Relaxed surfaces of NaNbN2 (P2/c)

Miller indices refer to the conventional cell with roughly a = 5.9 Å, b = 3.2 Å, c = 5.5 Å, beta = 107.7°. A slab's termination, or an adsorbate's site, needn't be the most stable one. Unless it was free, the lattice is the bulk crystal's, which may come from another functional.

A (10-1) slab (8 N, 4 Na and 4 Nb atoms), relaxed in r2SCAN with the first 8 atoms held:
16
Lattice="3.1532 0 0 0 6.7258 0 0 0 22.0462" pbc="T T F"
N 2.301 4.041 9.7
Nb 0.963 2.612 9.878
Na 0.728 5.975 9.878
N 2.301 1.182 10.056
N 0.852 2.539 11.99
Nb 2.19 1.109 12.168
Na 2.425 4.472 12.168
N 0.852 6.405 12.346
N 0.797 5.44 7.447
Na 2.439 0.767 7.454
Nb 2.23 4.218 7.737
N 0.913 2.68 7.81
N 2.24 1.041 14.236
Nb 0.924 6.229 14.309
Na 0.714 2.954 14.592
N 2.356 5.006 14.599

A (10-1) slab (8 N, 4 Na and 4 Nb atoms), relaxed in r2SCAN with the first 8 atoms held:
16
Lattice="3.1532 0 0 0 6.7258 0 0 0 22.0462" pbc="T T F"
Na 2.439 0.767 6.204
N 0.797 5.44 6.197
Nb 2.23 4.218 6.487
N 0.913 2.68 6.56
N 2.301 4.041 8.45
Nb 0.963 2.612 8.628
Na 0.728 5.975 8.628
N 2.301 1.182 8.806
N 0.819 2.562 10.799
Na 2.442 4.496 10.892
Nb 2.304 1.267 11.037
N 0.905 6.392 11.099
N 2.314 1.082 13.006
Nb 0.926 6.22 13.016
N 2.426 5.037 13.337
Na 0.777 3.007 13.428
